Relaxed surfaces of Cu10Li12I32Se3Ag12 (P3)

Miller indices refer to the conventional cell with roughly a = 11.7 Å, c = 18.1 Å. A slab's termination, or an adsorbate's site, needn't be the most stable one. Unless it was free, the lattice is the bulk crystal's, which may come from another functional.

A (0001) slab (12 Ag, 10 Cu, 32 I, 12 Li and 3 Se atoms, net moment 2 μB), relaxed in r2SCAN+rVV10 with the first 27 atoms held:
69
Lattice="11.6249 0 0 -5.8124 10.0674 0 0 0 30.0492" pbc="T T F"
Cu 0 0 11.922
Li 7.604 1.419 11.95
Li 3.239 2.773 11.95
Li 6.594 5.876 11.95
Cu -0.812 4.355 12.206
Cu 2.447 7.187 12.206
Cu -1.635 8.593 12.206
Se -0.938 3.944 14.45
Se 2.866 7.283 14.45
Se -1.928 8.908 14.45
I 0 0 14.518
I 7.428 1.33 14.676
I 3.25 2.97 14.676
I 6.759 5.768 14.676
Cu 0.642 2.476 15.242
Cu -3.989 8.273 15.242
Cu 3.347 9.385 15.242
Cu 4.573 0.818 15.347
Cu 8.63 3.552 15.347
Cu 4.234 5.698 15.347
I 0 6.712 17.3
I 4.957 0.906 17.934
I 0.809 2.377 17.901
I 8.362 3.84 17.934
I 4.118 5.322 17.934
I -4.158 8.178 17.901
I 3.349 9.579 17.901
I 0 0 7.307
I -0.757 4.296 7.262
I 2.471 7.264 7.262
I -1.713 8.575 7.262
I 7.533 1.372 7.385
I 3.234 2.858 7.385
I 6.67 5.838 7.385
Ag 4.965 0.912 8.295
Li 0.756 2.334 8.294
Ag 8.353 3.844 8.295
Ag 4.119 5.311 8.295
Li -4.169 8.246 8.294
Li 3.413 9.555 8.294
Ag 0 6.712 8.374
I 0.646 2.403 11.119
I -4.055 8.307 11.119
I 3.409 9.426 11.119
I 5.03 0.824 11.182
I 8.396 3.944 11.182
I 4.012 5.299 11.182
I 0 6.712 11.297
Li 1.31 5.251 15.313
Li -1.92 6.308 15.313
Li 0.61 8.576 15.313
Li 2.416 0.505 18.831
Li 9.979 1.84 18.831
Li 5.042 7.722 18.831
Ag 5.812 3.356 19.192
Ag -0.717 4.597 19.562
Ag 2.19 7.148 19.562
Ag -1.473 8.39 19.562
Ag 7.466 1.402 20.838
Ag 3.294 2.901 20.838
Ag 6.677 5.764 20.838
Ag 0 0 21.317
I 1.548 4.922 21.262
I -2.324 6.266 21.262
I 0.776 8.947 21.262
I 2.712 0.277 21.508
I 10.029 2.21 21.508
I 4.696 7.58 21.508
I 5.812 3.356 22.041
